Relaxed point defects in SrTa2N4 (Cmcm)

Each is one defect in a periodic cell, named by the atoms that it adds and removes. Nearby atoms may have rearranged, and its site needn't be the most stable one. Unless it was free, the lattice is the bulk crystal's, which may come from another functional.

C in place of one N atom (CN55Sr14Ta28, charge +2, atomic moments summing to 0.6 μB), loosely relaxed in r2SCAN:
98
Lattice="0 -10.5189 0 0 0 10.6526 -10.9579 -5.2594 0" pbc="T T T"
N -6.448 -10.521 0.01
N -0.169 -10.532 0.011
N -7.994 -5.278 0.003
N -4.847 -5.265 0.003
N -9.623 -10.547 0.092
Ta -10.915 -12.05 0.664
Ta -7.734 -11.954 0.813
Ta -4.594 -11.941 0.797
Ta -9.298 -6.718 0.82
Ta -6.192 -6.687 0.802
Ta -3.113 -6.65 0.774
Ta -1.455 -1.46 0.815
N -1.7 -8.05 1.031
N -9.441 -13.234 1.112
N -6.283 -13.22 1.105
N -7.854 -7.988 1.128
N -4.737 -7.961 1.09
N -3.141 -2.696 1.113
N -0.016 -2.726 1.145
N -6.295 -6.046 2.648
N -3.21 -6.02 2.617
Sr -4.728 -4.081 2.647
Sr -10.954 -14.632 2.683
N -7.856 -11.348 2.683
N -4.681 -11.328 2.657
Sr -9.443 -9.434 2.699
Sr -6.28 -9.385 2.651
Sr -3.157 -9.351 2.661
N -9.394 -6.05 2.666
Sr -7.845 -4.09 2.685
Sr -1.574 -4.114 2.675
N -1.564 -0.783 2.666
C -0.513 -6.632 2.837
N -1.322 -7.365 3.665
N -6.223 -13.218 4.212
N -10.948 -7.963 4.22
N -7.843 -7.961 4.196
N -4.703 -7.918 4.186
N -3.098 -2.706 4.208
N -9.347 -13.182 4.283
Ta -4.517 -11.95 4.544
Ta -9.303 -6.701 4.526
Ta -6.202 -6.703 4.512
Ta -1.437 -1.414 4.523
Ta -7.61 -11.943 4.575
Ta -3.129 -6.545 4.552
Ta -10.695 -11.94 4.862
N -6.289 -10.489 5.327
N -3.176 -10.525 5.306
N -0.096 -10.498 5.293
N -7.933 -5.253 5.331
N -4.729 -5.273 5.288
N -9.41 -10.461 5.395
N -1.646 -5.174 5.393
Ta -9.275 -14.391 6.114
Ta -4.717 -9.12 6.066
Ta -6.148 -3.82 6.138
Ta -3.017 -3.812 6.149
Ta -1.551 -9.222 6.231
Ta -10.927 -9.069 6.172
Ta -7.826 -9.071 6.163
N -3.024 -7.839 6.202
N -7.792 -13.084 6.439
N -6.267 -7.815 6.41
N -0.075 -7.845 6.438
N -4.698 -2.536 6.432
N -9.396 -7.799 6.456
N -1.552 -2.526 6.469
N -4.699 -9.668 7.927
Sr -4.7 -6.416 7.94
N -9.405 -14.934 7.991
Sr -9.388 -11.697 8.035
Sr -3.162 -11.682 8.012
Sr -6.266 -11.647 8.005
N -1.604 -9.755 7.996
N -7.852 -9.727 7.997
Sr -10.948 -6.412 8.039
Sr -7.834 -6.385 8
Sr -1.598 -6.42 7.979
N -6.24 -4.46 7.98
N -0.001 -4.482 8.011
N -3.136 -4.448 7.997
N -6.289 -7.806 9.526
N -3.172 -7.807 9.49
N -0.049 -7.833 9.549
N -4.704 -2.555 9.546
N -7.842 -13.089 9.559
N -9.409 -7.836 9.564
N -1.565 -2.559 9.555
Ta -4.578 -9.051 9.841
Ta -9.25 -14.369 9.892
Ta -10.847 -9.095 9.885
Ta -7.697 -9.065 9.876
Ta -6.117 -3.819 9.87
Ta -2.998 -3.825 9.871
Ta -1.479 -9.117 9.972
N -3.301 -10.503 10.625
N -1.732 -5.268 10.649

La in place of one Sr atom (LaN56Sr13Ta28, charge +1), loosely relaxed in r2SCAN:
98
Lattice="0 -10.5189 0 0 0 10.6526 -10.9579 -5.2594 0" pbc="T T T"
N -0.011 -10.505 0.026
Ta -10.942 -11.912 0.751
Ta -7.8 -11.945 0.776
Ta -4.669 -11.939 0.778
Ta -9.368 -6.685 0.772
Ta -6.246 -6.68 0.779
Ta -3.122 -6.685 0.776
Ta -1.544 -1.429 0.777
N -9.407 -13.218 1.111
N -6.259 -13.202 1.095
N -1.554 -7.96 1.112
N -10.956 -7.932 1.114
N -7.836 -7.937 1.113
N -4.695 -7.943 1.097
N -3.118 -2.677 1.112
N -7.83 -11.34 2.658
N -4.699 -11.329 2.658
Sr -9.401 -9.385 2.655
Sr -6.279 -9.367 2.656
Sr -3.18 -9.355 2.658
La -0.004 -9.344 2.661
N -6.253 -6.067 2.658
N -3.125 -6.079 2.659
N 0.001 -6.1 2.657
N -9.413 -5.999 2.655
Sr -7.778 -4.094 2.655
Sr -4.682 -4.103 2.657
Sr -1.56 -4.124 2.657
N -1.538 -0.738 2.658
N -9.406 -13.219 4.203
N -6.262 -13.203 4.22
N -1.557 -7.959 4.206
N -7.84 -7.936 4.2
N -4.701 -7.943 4.22
N -3.12 -2.676 4.204
N 0.001 -2.674 4.198
Ta -7.802 -11.945 4.541
Ta -4.671 -11.94 4.538
Ta -9.376 -6.678 4.535
Ta -6.258 -6.68 4.536
Ta -3.134 -6.684 4.541
Ta -1.54 -1.427 4.536
Ta -10.948 -11.914 4.561
N -9.411 -10.52 5.319
N -6.284 -10.517 5.32
N -3.161 -10.522 5.325
N -0.011 -10.508 5.289
N -7.824 -5.262 5.319
N -4.694 -5.261 5.317
N -1.564 -5.264 5.319
Ta -9.385 -14.351 6.108
Ta -10.949 -9.092 6.109
Ta -7.818 -9.097 6.106
Ta -4.692 -9.106 6.103
Ta -1.567 -9.095 6.109
Ta -6.254 -3.844 6.103
Ta -3.124 -3.839 6.107
N -7.832 -13.099 6.425
N -9.395 -7.827 6.417
N -6.269 -7.84 6.423
N -3.125 -7.84 6.425
N -0.002 -7.837 6.429
N -4.689 -2.583 6.422
N -1.561 -2.57 6.421
N -9.401 -14.988 7.983
Sr -9.395 -11.672 7.981
Sr -6.263 -11.681 7.982
Sr -3.134 -11.678 7.984
N -7.836 -9.715 7.983
N -4.704 -9.714 7.984
N -1.564 -9.731 7.984
Sr -10.957 -6.422 7.986
Sr -7.826 -6.418 7.984
Sr -4.695 -6.425 7.984
Sr -1.561 -6.416 7.988
N -6.261 -4.457 7.983
N -3.128 -4.458 7.985
N -0.003 -4.449 7.982
N -7.836 -13.098 9.541
N -9.397 -7.829 9.548
N -6.271 -7.839 9.545
N -3.129 -7.839 9.543
N -0.001 -7.836 9.538
N -4.693 -2.581 9.545
N -1.564 -2.57 9.548
Ta -9.396 -14.359 9.856
Ta -7.824 -9.098 9.858
Ta -4.699 -9.104 9.864
Ta -1.573 -9.096 9.854
Ta -6.271 -3.842 9.862
Ta -3.141 -3.839 9.861
Ta -0.002 -3.832 9.857
N -9.409 -10.524 10.647
N -6.282 -10.52 10.65
N -3.156 -10.519 10.64
N -7.818 -5.263 10.646
N -4.692 -5.262 10.65
N -1.562 -5.262 10.65

La in place of one Sr atom (LaN56Sr13Ta28, charge +1), relaxed in HSE06:
98
Lattice="0 -10.5189 0 0 0 10.6526 -10.9579 -5.2594 0" pbc="T T T"
N -6.454 -10.514 -0.001
N -0.184 -10.501 0.036
N -1.739 -5.265 0
Ta -7.686 -11.967 0.777
Ta -4.558 -11.972 0.781
Ta -10.825 -11.947 0.762
Ta -9.25 -6.706 0.779
Ta -6.121 -6.706 0.78
Ta -2.993 -6.716 0.782
Ta -1.427 -1.459 0.779
N -9.434 -13.248 1.114
N -6.273 -13.227 1.097
N -7.844 -7.96 1.111
N -4.708 -7.968 1.098
N -1.573 -7.985 1.121
N -3.131 -2.703 1.11
N -0.009 -2.703 1.113
N -7.844 -11.367 2.66
N -4.709 -11.358 2.66
Sr -9.416 -9.401 2.657
Sr -6.296 -9.392 2.657
Sr -3.209 -9.386 2.657
La -0.03 -9.381 2.657
N -6.265 -6.09 2.659
N -3.137 -6.101 2.661
N -0.011 -6.117 2.66
N -9.429 -6.024 2.659
Sr -7.798 -4.117 2.657
Sr -4.701 -4.129 2.657
Sr -1.58 -4.145 2.656
N -1.543 -0.765 2.66
N -9.439 -13.25 4.208
N -6.278 -13.231 4.226
N -7.849 -7.963 4.209
N -4.714 -7.97 4.224
N -1.578 -7.987 4.201
N -3.136 -2.707 4.213
N -0.014 -2.705 4.207
Ta -7.703 -11.963 4.528
Ta -4.572 -11.966 4.523
Ta -10.841 -11.94 4.542
Ta -9.265 -6.702 4.525
Ta -6.139 -6.7 4.523
Ta -3.011 -6.71 4.522
Ta -1.441 -1.452 4.525
N -9.577 -10.512 5.317
N -6.458 -10.515 5.313
N -3.33 -10.518 5.319
N -0.188 -10.5 5.275
N -8.011 -5.26 5.32
N -4.872 -5.256 5.316
N -1.743 -5.265 5.313
Ta -9.256 -14.335 6.111
Ta -10.826 -9.067 6.112
Ta -7.696 -9.068 6.111
Ta -4.562 -9.075 6.11
Ta -1.436 -9.067 6.116
Ta -6.124 -3.816 6.108
Ta -2.998 -3.817 6.108
N -7.847 -13.068 6.421
N -9.41 -7.798 6.417
N -6.277 -7.81 6.423
N -3.135 -7.815 6.424
N -0.02 -7.805 6.427
N -4.705 -2.557 6.424
N -1.575 -2.549 6.419
N -9.411 -14.957 7.986
Sr -9.416 -11.651 7.984
Sr -6.286 -11.654 7.985
Sr -3.157 -11.658 7.983
N -7.842 -9.689 7.986
N -4.711 -9.693 7.987
N -1.572 -9.71 7.986
Sr -7.845 -6.39 7.984
Sr -4.715 -6.394 7.985
Sr -1.583 -6.387 7.986
N -6.272 -4.432 7.988
N -3.135 -4.433 7.987
N -0.006 -4.426 7.986
Sr -0.021 -1.138 7.984
N -0.025 -7.805 9.548
N -7.852 -13.068 9.554
N -9.415 -7.797 9.556
N -6.281 -7.809 9.551
N -3.14 -7.816 9.553
N -4.709 -2.558 9.552
N -1.582 -2.548 9.554
Ta -9.276 -14.341 9.847
Ta -10.845 -9.074 9.848
Ta -7.713 -9.075 9.847
Ta -4.581 -9.085 9.85
Ta -1.454 -9.079 9.842
Ta -3.02 -3.825 9.85
Ta -6.145 -3.829 9.85
N -9.573 -10.511 10.648
N -3.323 -10.519 10.646
N -8.003 -5.258 10.644
N -4.867 -5.258 10.649

La in place of one Sr atom (LaN56Sr13Ta28, atomic moments summing to 0.6 μB), loosely relaxed in HSE06:
98
Lattice="0 -10.5189 0 0 0 10.6526 -10.9579 -5.2594 0" pbc="T T T"
N -0.18 -10.499 0.026
Ta -10.817 -11.964 0.76
Ta -7.676 -11.978 0.769
Ta -4.55 -11.974 0.774
Ta -9.252 -6.697 0.785
Ta -6.123 -6.703 0.786
Ta -2.99 -6.723 0.786
Ta -1.421 -1.447 0.78
N -9.429 -13.241 1.121
N -6.271 -13.228 1.096
N -7.848 -7.962 1.103
N -4.711 -7.966 1.099
N -1.574 -7.981 1.131
N -3.132 -2.704 1.097
N -0.012 -2.704 1.098
Sr -9.416 -9.396 2.642
Sr -1.59 -4.128 2.638
N -7.854 -11.366 2.662
N -4.717 -11.368 2.657
Sr -6.294 -9.398 2.655
Sr -3.21 -9.385 2.678
La -0.028 -9.359 2.709
N -6.268 -6.088 2.661
N -3.142 -6.084 2.671
N -0.022 -6.101 2.672
N -9.431 -6.035 2.657
Sr -7.808 -4.111 2.677
Sr -4.714 -4.117 2.658
N -1.551 -0.779 2.655
N -9.433 -13.267 4.225
N -6.296 -13.233 4.249
N -7.845 -7.97 4.195
N -4.714 -7.982 4.212
N -1.588 -8.02 4.194
N -3.154 -2.719 4.222
N -0.024 -2.72 4.202
Ta -4.643 -11.959 4.524
Ta -7.822 -11.934 4.528
Ta -9.274 -6.723 4.535
Ta -6.145 -6.706 4.526
Ta -3.053 -6.679 4.526
Ta -0.001 -6.626 4.548
Ta -1.472 -1.468 4.531
N -9.431 -10.521 5.312
N -6.38 -10.524 5.32
N -3.317 -10.528 5.325
N -0.199 -10.508 5.276
N -8.009 -5.266 5.314
N -4.833 -5.263 5.306
N -1.615 -5.262 5.304
Ta -9.243 -14.32 6.072
Ta -10.844 -9.122 6.073
Ta -7.714 -9.109 6.087
Ta -4.578 -9.091 6.087
Ta -1.438 -9.059 6.088
Ta -6.11 -3.81 6.077
Ta -2.99 -3.84 6.076
N -7.838 -13.074 6.434
N -9.41 -7.81 6.392
N -6.283 -7.811 6.4
N -3.143 -7.804 6.408
N -0.025 -7.797 6.422
N -4.69 -2.564 6.429
N -1.571 -2.546 6.411
Sr -0.02 -1.152 7.942
N -9.413 -14.957 7.985
Sr -9.407 -11.666 7.982
Sr -6.276 -11.659 7.975
Sr -3.153 -11.66 7.957
N -7.833 -9.695 7.979
N -4.705 -9.687 7.985
N -1.571 -9.704 7.987
Sr -7.852 -6.402 7.956
Sr -4.72 -6.409 7.972
Sr -1.582 -6.405 7.987
N -6.269 -4.44 7.978
N -3.129 -4.447 7.966
N 0 -4.439 7.965
N -9.413 -7.802 9.541
N -6.282 -7.81 9.546
N -4.711 -2.559 9.543
N -1.582 -2.551 9.537
N -7.857 -13.07 9.555
N -3.143 -7.813 9.555
N -0.03 -7.806 9.554
Ta -9.285 -14.36 9.824
Ta -10.841 -9.069 9.828
Ta -7.709 -9.075 9.836
Ta -4.58 -9.088 9.84
Ta -1.461 -9.091 9.827
Ta -6.152 -3.836 9.827
Ta -3.016 -3.824 9.828
N -9.59 -10.515 10.639
N -6.457 -10.518 10.645
N -3.318 -10.519 10.642
N -8.007 -5.26 10.638
N -4.88 -5.259 10.641
N -1.757 -5.267 10.644

O in place of one N atom (N55OSr14Ta28, charge +1), relaxed in r2SCAN:
98
Lattice="0 -10.5189 0 0 0 10.6526 -10.9579 -5.2594 0" pbc="T T T"
Ta -10.844 -11.953 0.774
Ta -7.728 -11.933 0.803
Ta -4.618 -11.927 0.788
Ta -9.228 -6.746 0.803
Ta -6.108 -6.699 0.782
Ta -2.996 -6.696 0.792
Ta -1.518 -1.477 0.828
N -9.404 -13.227 1.088
N -6.288 -13.216 1.084
N -7.831 -7.974 1.132
N -4.699 -7.958 1.109
N -1.578 -7.964 1.11
N -3.14 -2.694 1.104
N -0.027 -2.694 1.103
N -0.009 -6.083 2.65
Sr -7.848 -4.117 2.645
N -7.839 -11.326 2.65
N -4.712 -11.333 2.65
Sr -9.42 -9.383 2.674
Sr -6.279 -9.37 2.673
Sr -3.155 -9.37 2.66
Sr -0.019 -9.364 2.663
N -9.414 -6.065 2.663
N -6.268 -6.07 2.658
N -3.14 -6.069 2.66
Sr -4.716 -4.107 2.653
Sr -1.582 -4.13 2.673
N -1.577 -0.792 2.66
N -9.408 -13.223 4.208
N -6.277 -13.222 4.203
N -7.846 -7.964 4.216
N -4.716 -7.962 4.22
N -1.588 -7.968 4.213
N -3.143 -2.698 4.205
N -0.018 -2.701 4.213
Ta -10.844 -11.957 4.529
Ta -7.708 -11.968 4.542
Ta -4.577 -11.958 4.539
Ta -9.282 -6.683 4.525
Ta -6.157 -6.681 4.527
Ta -3.025 -6.692 4.531
Ta -1.448 -1.437 4.541
N -9.569 -10.511 5.318
N -6.432 -10.512 5.316
N -3.298 -10.51 5.317
N -0.154 -10.511 5.317
N -7.976 -5.251 5.318
N -4.853 -5.251 5.316
N -1.732 -5.251 5.316
Ta -9.278 -14.349 6.113
Ta -10.837 -9.073 6.108
Ta -7.701 -9.063 6.095
Ta -4.572 -9.07 6.098
Ta -1.441 -9.073 6.095
Ta -6.149 -3.829 6.109
Ta -3.018 -3.82 6.106
N -7.844 -13.065 6.421
N -9.406 -7.804 6.431
N -6.276 -7.806 6.435
N -3.141 -7.811 6.435
N -0.017 -7.808 6.426
N -4.714 -2.547 6.418
N -1.586 -2.542 6.425
N -9.414 -14.969 7.976
Sr -6.276 -11.66 7.966
Sr -3.153 -11.661 7.979
Sr -9.416 -11.647 7.963
N -7.837 -9.706 7.987
N -4.711 -9.698 7.989
N -1.577 -9.721 7.979
Sr -7.847 -6.395 7.995
Sr -4.713 -6.407 7.986
Sr -1.577 -6.382 7.966
N -6.268 -4.445 7.98
N -3.139 -4.446 7.98
N -0.007 -4.43 7.99
Sr -0.016 -1.148 7.978
N -7.834 -13.055 9.507
N -3.144 -7.815 9.539
N -0.027 -7.819 9.539
N -4.701 -2.554 9.535
N -1.581 -2.543 9.53
N -9.407 -7.803 9.556
N -6.29 -7.809 9.555
Ta -9.234 -14.285 9.832
Ta -7.734 -9.099 9.833
Ta -4.63 -9.109 9.849
Ta -1.526 -9.038 9.806
Ta -3.003 -3.818 9.842
Ta -10.857 -9.082 9.862
Ta -6.119 -3.817 9.851
N -9.533 -10.51 10.646
N -6.383 -10.512 10.647
N -3.295 -10.512 10.646
O -0.291 -10.514 10.646
N -8.051 -5.251 10.647
N -4.865 -5.251 10.643
N -1.712 -5.253 10.648

O in place of one N atom (N55OSr14Ta28, charge -1), loosely relaxed in r2SCAN:
98
Lattice="0 -10.5189 0 0 0 10.6526 -10.9579 -5.2594 0" pbc="T T T"
Ta -10.955 -11.872 0.697
Ta -7.91 -11.908 0.784
Ta -4.792 -11.931 0.768
Ta -9.305 -6.732 0.771
Ta -6.162 -6.682 0.768
Ta -3.047 -6.66 0.782
Ta -1.657 -1.47 0.762
N -9.384 -13.244 1.112
N -6.272 -13.224 1.092
N -7.838 -7.965 1.109
N -4.695 -7.959 1.099
N -1.582 -7.977 1.115
N -3.129 -2.713 1.106
N -0.007 -2.709 1.07
N -7.846 -11.297 2.647
Sr -3.141 -9.362 2.638
Sr -0.015 -9.334 2.609
N -3.154 -6.038 2.649
N -0.019 -6.049 2.631
Sr -7.847 -4.101 2.631
N -4.718 -11.329 2.655
Sr -9.415 -9.346 2.684
Sr -6.271 -9.348 2.67
N -9.425 -6.069 2.663
N -6.281 -6.073 2.656
Sr -4.72 -4.086 2.659
Sr -1.577 -4.085 2.679
N -1.578 -0.808 2.662
N -9.414 -13.198 4.193
N -6.285 -13.201 4.213
N -7.85 -7.951 4.228
N -4.717 -7.945 4.215
N -1.595 -7.937 4.197
N -3.149 -2.69 4.229
N -0.022 -2.686 4.24
Ta -7.935 -11.951 4.543
Ta -4.791 -11.933 4.541
Ta -9.482 -6.663 4.527
Ta -6.355 -6.664 4.538
Ta -3.222 -6.685 4.533
Ta -0.098 -6.669 4.505
Ta -1.646 -1.403 4.521
N -9.402 -10.517 5.322
N -6.251 -10.509 5.319
N -3.136 -10.508 5.32
N -0.01 -10.515 5.317
N -7.84 -5.26 5.317
N -4.73 -5.262 5.318
N -1.58 -5.252 5.315
Ta -9.305 -14.373 6.119
Ta -10.848 -9.095 6.131
Ta -7.72 -9.084 6.101
Ta -4.591 -9.103 6.097
Ta -1.462 -9.106 6.107
Ta -6.157 -3.841 6.1
Ta -3.013 -3.826 6.097
N -10.942 -13.08 6.399
N -7.818 -13.077 6.408
N -9.368 -7.83 6.444
N -6.245 -7.823 6.428
N -3.112 -7.818 6.414
N -4.681 -2.563 6.423
N -1.549 -2.57 6.445
N -9.386 -14.962 7.975
Sr -9.388 -11.685 7.956
Sr -6.244 -11.683 7.974
Sr -3.116 -11.668 8
N -10.942 -9.722 8.007
N -7.809 -9.732 7.989
N -4.682 -9.698 7.983
N -1.539 -9.701 7.976
Sr -10.946 -6.435 8.031
Sr -7.823 -6.411 8.005
Sr -4.692 -6.422 7.975
Sr -1.549 -6.426 7.958
N -3.114 -4.471 7.987
N -6.245 -4.441 7.981
N -7.832 -13.054 9.524
N -9.379 -7.794 9.528
N -6.266 -7.813 9.545
N -3.124 -7.807 9.537
N -4.687 -2.548 9.538
N -1.575 -2.528 9.522
N -0.001 -7.803 9.57
Ta -9.282 -14.29 9.879
Ta -10.944 -9.161 9.937
Ta -7.9 -9.12 9.855
Ta -4.785 -9.098 9.868
Ta -1.643 -9.046 9.866
Ta -3.03 -3.853 9.854
Ta -6.146 -3.829 9.872
N -9.332 -10.513 10.646
N -6.142 -10.518 10.647
N -3.031 -10.521 10.641
O -0.032 -10.518 10.649
N -4.831 -5.253 10.642
N -1.637 -5.256 10.647
N -7.96 -5.25 10.651
